Relaxed structures: InAs0.9375Sb0.0625/In0.4375Ga0.5625Sb on InAs(001)

Each layer is strained to the substrate's lattice, and an alloy is one quasirandom cell.

A superlattice of the two layers (As23Ga14In34Sb25), relaxed in r2SCAN:
96
Lattice="8.6069 0 0 0 8.6069 0 0 0 37.9066" pbc="T T T"
In 4.316 4.329 0.803
In 8.595 4.329 0.755
In 4.315 8.581 0.81
In 8.594 8.583 0.759
As 2.142 4.312 2.294
As 6.466 4.329 2.322
As 2.141 8.599 2.298
As 6.467 8.582 2.326
In 2.159 2.153 3.818
In 6.45 2.153 3.82
In 2.147 6.455 3.845
In 6.461 6.455 3.881
As 0.002 2.153 5.324
As 4.304 2.153 5.364
As 0.01 6.455 5.392
As 4.295 6.456 5.387
In 0.003 0.031 6.876
In 4.302 0.006 6.914
In 0.003 4.273 6.876
In 4.302 4.299 6.913
As 2.132 0.027 8.424
As 6.477 0.026 8.421
As 2.132 4.279 8.423
As 6.477 4.28 8.42
In 2.056 6.455 9.906
In 6.552 6.455 9.907
In 2.142 2.154 9.995
In 6.467 2.153 9.996
As 0.003 2.154 11.546
As 4.303 2.154 11.511
As 0.002 6.454 11.549
Sb 4.303 6.455 11.518
In 0.005 0.007 13.088
In 4.3 0.094 13.132
In 4.301 4.211 13.136
In 0.006 4.298 13.096
As 2.154 0.022 14.646
As 6.456 0.03 14.63
As 6.454 4.273 14.638
As 2.156 4.282 14.655
In 6.409 6.459 16.116
In 2.174 2.148 16.206
In 6.434 2.148 16.2
In 2.201 6.459 16.156
As 8.589 6.456 17.582
As 8.605 2.149 17.672
As 4.307 2.141 17.801
As 4.328 6.464 17.762
Ga 4.32 4.316 19.101
In 8.584 4.332 19.129
Ga 4.32 8.59 19.147
In 8.583 8.576 19.132
Sb 2.254 4.378 20.711
Sb 2.233 8.522 20.746
Sb 6.367 0.001 20.822
Sb 6.345 4.305 20.784
Ga 6.386 2.171 22.341
Ga 2.209 6.433 22.333
Ga 6.405 6.438 22.332
In 2.189 2.162 22.379
Sb 0 6.382 23.804
Sb 8.484 2.242 23.925
Sb 4.311 6.45 23.938
Sb 4.402 2.146 24.057
Ga 4.331 4.336 25.518
Ga 8.556 4.353 25.5
Ga 4.352 8.563 25.523
In 8.571 8.577 25.529
Sb 2.151 4.308 26.987
Sb 2.265 0.005 27.088
Sb 6.432 4.401 27.107
Sb 6.351 8.509 27.21
In 2.237 2.188 28.798
In 6.394 2.18 28.806
In 2.212 6.428 28.792
Ga 6.378 6.425 28.792
Sb 8.499 6.45 30.309
Sb 0.014 2.155 30.436
Sb 4.4 6.426 30.541
Sb 4.316 2.171 30.669
In 8.569 4.348 32.112
Ga 4.353 8.562 32.127
In 8.57 8.56 32.103
Ga 4.353 4.341 32.173
Sb 2.231 4.412 33.712
Sb 2.241 8.493 33.691
Sb 6.387 4.305 33.842
Sb 6.378 8.602 33.821
In 2.177 2.144 35.317
Ga 2.192 6.458 35.349
Ga 6.416 2.145 35.37
Ga 6.428 6.459 35.372
Sb 8.523 2.149 36.933
Sb 0.013 6.459 36.851
Sb 4.302 6.458 36.922
Sb 4.375 2.148 37.004
